Relaxed structures: C2/m BiSe2(100) on Ia-3 Mg3P2(110)

4 cells of BiSe2(100) on 2 of Mg3P2(110), with [001] along [001]; the film is strained by +1.7% and −1.4% in the plane and +0.0% along its normal. The learned potential PET-MAD placed the film on the substrate, for up to three pairs of terminations. DFT then relaxed up to 6 Å on each side of the interface, with the rest of the substrate held and the rest of the film rigid, and the same atoms of each slab alone.

The interface (Bi64Mg120P80Se128), relaxed in r2SCAN+rVV10:
392
Lattice="6.91 9.7722 0 -13.82 9.7722 0 0 0 60.48" pbc="T T F"
P -8.829 9.979 6.722
P 1.536 9.979 6.722
Mg 0.942 4.81 6.875
P -5.197 7.393 6.878
P 5.168 7.393 6.878
P -12.032 12.253 6.949
Mg -9.512 12.309 6.863
P -1.667 12.253 6.949
Mg 0.853 12.309 6.863
Mg -2.513 14.582 6.875
P -1.514 4.699 7.101
Mg -2.938 6.688 7.135
P -4.969 14.472 7.101
Mg -6.394 16.46 7.135
Mg -7.536 7.98 7.162
Mg 2.829 7.98 7.162
Mg -0.648 2.337 7.408
Mg -4.103 12.109 7.408
Mg -11.172 9.878 7.455
Mg -0.807 9.878 7.455
P -8.456 6.114 8.775
P 1.909 6.114 8.775
Mg -4.47 8.783 8.842
Mg 5.895 8.783 8.842
Mg -5.817 5.986 8.878
Mg -7.906 10.779 8.91
Mg 2.459 10.779 8.91
Mg -9.272 15.758 8.878
P -1.925 8.296 9.008
P -5.38 18.069 9.008
Mg -2.806 3.778 9.143
P -8.758 13.287 9.083
P 1.607 13.287 9.083
Mg -6.261 13.55 9.143
Mg 2.455 3.569 9.218
Mg -0.598 6.092 9.182
Mg -1 13.341 9.218
Mg -4.053 15.864 9.182
P -1.9 1.343 9.279
P -5.355 11.115 9.279
Mg -11.202 9.653 10.905
Mg -0.837 9.653 10.905
Mg -7.944 7.316 10.96
Mg 2.421 7.316 10.96
P -5.357 7.455 10.99
P 5.008 7.455 10.99
Mg -0.607 2.58 11.146
Mg -4.062 12.352 11.146
P -1.721 4.902 11.182
Mg -2.875 7.204 11.233
P -8.642 9.781 11.185
P 1.723 9.781 11.185
P -5.176 14.675 11.182
Mg -6.33 16.976 11.233
Mg -6.081 9.868 11.445
Mg 4.284 9.868 11.445
P -11.927 12.105 11.357
P -1.561 12.105 11.357
Mg -9.31 12.246 11.39
Mg 1.055 12.246 11.39
Mg -2.85 3.682 13.146
Mg -5.855 6.284 13.148
P -11.929 8.435 13.085
P -1.564 8.435 13.085
Mg -6.305 13.454 13.146
Mg -9.31 16.056 13.148
Mg -0.605 5.996 13.201
Mg -4.06 15.768 13.201
P -1.564 1.452 13.285
P -8.474 6.338 13.285
P 1.891 6.338 13.285
P -5.019 11.225 13.285
Mg 2.4 3.871 13.369
Mg -9.399 8.79 13.422
Mg 0.966 8.79 13.422
Mg -12.854 10.755 13.424
Mg -2.489 10.755 13.424
Mg -1.055 13.643 13.369
P -5.346 3.78 13.485
P -8.801 13.552 13.485
Mg -5.944 9.771 15.125
Mg 4.421 9.771 15.125
P -1.891 5.002 15.201
Mg -2.626 7.52 15.18
P -5.346 14.774 15.201
Mg -6.081 17.292 15.18
Mg -9.536 11.928 15.346
Mg 0.829 11.928 15.346
P 1.728 2.443 15.401
P -5.183 7.329 15.401
P 5.183 7.329 15.401
P -1.728 12.215 15.401
Mg -0.829 2.73 15.455
Mg -4.284 12.502 15.455
Mg -7.739 7.138 15.622
Mg 2.626 7.138 15.622
P -8.474 9.657 15.601
P 1.891 9.657 15.601
Mg -4.421 4.887 15.676
Mg -7.876 14.659 15.676
P -1.564 1.106 17.317
P -5.019 10.878 17.317
Mg 2.489 3.903 17.378
Mg -0.966 5.868 17.38
Mg -12.765 10.787 17.432
Mg -2.4 10.787 17.432
Mg -0.966 13.675 17.378
Mg -4.421 15.641 17.38
P -1.891 8.32 17.517
P -8.801 13.206 17.517
P 1.564 13.206 17.517
P -5.346 18.092 17.517
Mg -9.76 8.662 17.601
Mg 0.605 8.662 17.601
P -8.801 6.223 17.716
P 1.564 6.223 17.716
Mg -4.51 8.374 17.654
Mg 5.855 8.374 17.654
Mg -7.515 10.977 17.655
Mg 2.85 10.977 17.655
Mg -1.055 2.413 19.411
P 1.564 2.558 19.433
Mg -4.284 4.79 19.357
Mg -4.51 12.185 19.411
P -1.891 12.331 19.433
Mg -7.739 14.562 19.357
P -1.728 4.886 19.632
Mg -7.515 7.458 19.578
Mg 2.85 7.458 19.578
P -8.638 9.772 19.632
P 1.728 9.772 19.632
P -5.183 14.658 19.632
Mg -9.76 12.087 19.687
Mg 0.605 12.087 19.687
P -5.019 7.214 19.832
P -8.474 16.986 19.832
Mg 0.829 4.982 19.908
Mg -2.4 7.36 19.853
Mg -2.626 14.755 19.908
Mg -5.855 17.132 19.853
P -4.991 3.566 21.538
Mg -2.45 11.098 21.545
P -8.495 13.32 21.54
Mg 0.581 8.537 21.574
Mg 2.894 10.884 21.648
Mg -12.715 11.201 21.649
Mg -9.744 8.589 21.679
Mg -7.55 10.879 21.69
P -5.056 11.199 21.723
P -1.528 1.489 21.772
P 1.859 6.333 21.751
P -8.425 6.361 21.785
Mg 5.848 8.787 21.81
Mg -5.984 13.65 21.831
Mg -2.445 3.922 21.893
Mg -5.893 5.892 21.944
P -12.25 8.682 21.949
Mg -4.52 8.744 21.851
Mg -9.453 15.634 21.864
P -1.91 8.637 21.967
Mg 0.699 12.342 23.458
Mg -2.523 14.61 23.484
P 1.508 9.891 23.568
Mg 1.081 4.934 23.742
P -1.813 12.171 23.741
Mg -9.443 12.504 23.75
Mg -6.197 16.789 23.704
P 5.095 7.328 23.808
P -8.745 9.921 23.758
Mg -2.589 7.041 23.852
P -12.011 12.265 23.903
P -1.481 4.834 24.044
P -5.111 7.397 23.966
Mg 2.541 7.62 23.974
Mg -7.674 7.67 24.014
Mg -4.336 12.02 24.043
P -5.033 14.556 23.951
Mg -0.713 2.35 24.101
Mg -0.976 9.766 24.143
Mg -11.27 9.858 24.216
Mg -3.035 3.785 25.683
Mg 5.839 8.843 25.656
Mg 2.274 10.67 25.777
P 1.349 13.136 25.809
P -1.612 15.666 25.754
P -5.497 18.129 25.825
Mg -5.706 5.897 25.909
P 1.871 6.086 25.915
P 4.736 11.1 25.897
Mg -9.445 15.697 25.902
Mg -4.14 15.98 25.868
Mg -1.194 13.078 25.984
Mg -6.3 13.582 25.956
P -1.76 8.34 26.079
Mg -4.297 8.805 26.134
Mg -8.092 10.799 26.128
P -5.475 11.081 26.116
P -8.743 13.333 26.057
Mg -0.625 5.891 26.373
Mg -11.371 13.126 26.361
Se -6.748 8.002 27.43
Se -3.388 5.589 27.558
Se -10.186 10.895 27.715
Se 0.276 3.631 27.854
Se 5.264 7.507 27.851
Se -4.891 14.653 27.952
Se 1.628 10.076 28.144
Se -1.784 12.044 28.212
Bi -1.133 1.463 28.329
Bi -11.522 8.691 28.323
Bi -1.004 9.306 28.402
Bi -4.948 3.522 28.499
Bi -8.345 5.953 28.511
Bi -4.66 11.694 28.537
Se -5.015 8.758 29.022
Se 0.64 6.711 29.078
Se -7.42 12.464 29.534
Bi 3.093 7.979 29.581
Se -9.935 14.95 29.721
Bi -7.109 15.333 29.744
Se -2.582 3.059 30.191
Se -6.023 5.545 30.27
Se -9.242 7.962 30.272
Se -12.668 10.337 30.291
Se -3.739 16.09 31.248
Se -7.218 18.494 31.236
Se 3.155 11.085 31.288
Se -0.351 13.563 31.303
Se 0.078 6.849 31.452
Se -3.317 9.336 31.511
Se -6.809 11.762 31.737
Se -10.293 14.195 31.916
Bi -6.022 8.937 32.128
Bi 0.598 4.082 32.222
Bi -2.843 6.678 32.162
Bi -9.666 11.282 32.26
Se 3.461 7.931 32.813
Se -0.003 10.382 32.824
Se -3.47 12.838 32.831
Se -6.91 15.254 32.764
Bi 5.003 10.123 33.364
Bi 1.548 12.566 33.364
Bi -1.907 15.009 33.364
Bi -5.362 17.452 33.364
Se -1.982 3.929 33.52
Se -5.437 6.372 33.52
Se -8.892 8.815 33.52
Se -12.347 11.258 33.52
Se 1.424 5.103 34.594
Se -2.031 7.546 34.594
Se -5.486 9.989 34.594
Se -8.941 12.432 34.594
Bi 1.349 8.674 34.747
Bi -2.106 11.117 34.747
Bi -5.561 13.56 34.747
Bi -9.015 16.003 34.747
Se 2.908 10.836 35.298
Se -0.547 13.279 35.298
Se -4.002 15.722 35.298
Se -7.457 18.165 35.298
Bi -1.226 5.002 35.91
Bi -4.681 7.445 35.91
Bi -8.136 9.888 35.91
Bi -11.591 12.331 35.91
Se -0.682 2.133 36.252
Se -4.137 4.576 36.252
Se -7.592 7.019 36.252
Se -11.047 9.462 36.252
Se 3.212 7.619 36.886
Se -0.243 10.062 36.886
Se -3.698 12.505 36.886
Se -7.153 14.948 36.886
Se 1.96 5.863 37.883
Se -1.495 8.306 37.883
Se -4.95 10.749 37.883
Se -8.405 13.192 37.883
Se -1.044 1.582 38.515
Se -4.499 4.025 38.515
Se -7.954 6.468 38.515
Se -11.409 8.911 38.515
Bi 2.956 10.928 38.861
Bi -0.499 13.371 38.861
Bi -3.954 15.814 38.861
Bi -7.409 18.257 38.861
Se -1.181 5.088 39.467
Se -4.636 7.531 39.467
Se -8.091 9.974 39.467
Se -11.546 12.417 39.467
Bi 0.378 7.247 40.021
Bi -3.077 9.69 40.021
Bi -6.532 12.133 40.021
Bi -9.987 14.576 40.021
Se 3.759 8.382 40.177
Se 0.304 10.825 40.177
Se -3.151 13.268 40.177
Se -6.606 15.711 40.177
Se 3.709 12 41.251
Se 0.254 14.443 41.251
Se -3.201 16.886 41.251
Se -6.656 19.329 41.251
Bi 0.18 3.355 41.404
Bi -3.275 5.798 41.404
Bi -6.73 8.241 41.404
Bi -10.185 10.684 41.404
Se 1.738 5.517 41.956
Se -1.717 7.96 41.956
Se -5.172 10.403 41.956
Se -8.627 12.846 41.956
Bi 4.514 9.456 42.567
Bi 1.059 11.899 42.567
Bi -2.396 14.342 42.567
Bi -5.851 16.785 42.567
Se 1.603 9.03 42.909
Se -1.852 11.473 42.909
Se -5.307 13.916 42.909
Se -8.762 16.359 42.909
Se -1.413 4.743 43.543
Se -4.868 7.186 43.543
Se -8.323 9.63 43.543
Se -11.778 12.073 43.543
Se -2.664 2.987 44.54
Se -6.119 5.43 44.54
Se -9.574 7.873 44.54
Se -13.029 10.316 44.54
Se 1.242 8.478 45.172
Se -2.213 10.921 45.172
Se -5.668 13.364 45.172
Se -9.123 15.807 45.172
Bi 1.787 5.609 45.518
Bi -1.668 8.052 45.518
Bi -5.123 10.495 45.518
Bi -8.578 12.938 45.518
Se 4.559 9.541 46.124
Se 1.104 11.984 46.124
Se -2.351 14.428 46.124
Se -5.806 16.871 46.124
Bi -0.792 1.928 46.678
Bi -4.247 4.372 46.678
Bi -7.702 6.814 46.678
Bi -11.157 9.258 46.678
Se -0.866 5.507 46.834
Se -4.321 7.95 46.834
Se -7.776 10.393 46.834
Se -11.231 12.836 46.834
Se 2.539 6.681 47.908
Se -0.916 9.124 47.908
Se -4.371 11.567 47.908
Se -7.826 14.01 47.908
Bi 2.465 10.252 48.062
Bi -0.99 12.695 48.062
Bi -4.445 15.138 48.062
Bi -7.9 17.581 48.062
Se -2.919 2.68 48.583
Se -6.374 5.123 48.583
Se -9.829 7.566 48.583
Se -13.284 10.009 48.583
Bi -0.143 6.498 49.309
Bi -3.597 8.941 49.309
Bi -7.053 11.384 49.309
Bi -10.508 13.828 49.309
Se 0.433 3.673 49.682
Se -3.022 6.117 49.682
Se -6.477 8.56 49.682
Se -9.932 11.003 49.682
Se 4.405 9.296 50.17
Se 0.95 11.739 50.17
Se -2.505 14.182 50.17
Se -5.96 16.625 50.17
Se 2.709 7.875 51.177
Se -0.746 10.318 51.177
Se -4.201 12.761 51.177
Se -7.656 15.204 51.177
Se -0.193 2.81 51.815
Se -3.648 5.253 51.815
Se -7.103 7.697 51.815
Se -10.558 10.139 51.815
Bi -3.143 2.325 51.99
Bi -6.598 4.768 51.99
Bi -10.053 7.211 51.99
Bi -13.508 9.654 51.99
Se 0.249 6.554 52.592
Se -3.206 8.997 52.592
Se -6.661 11.44 52.592
Se -10.116 13.883 52.592
Bi 4.398 6.517 53.028
Bi 0.943 8.96 53.028
Bi -2.512 11.403 53.028
Bi -5.967 13.846 53.028
Se 5.172 10.42 53.766
Se 1.717 12.863 53.766
Se -1.738 15.306 53.766
Se -5.193 17.749 53.766
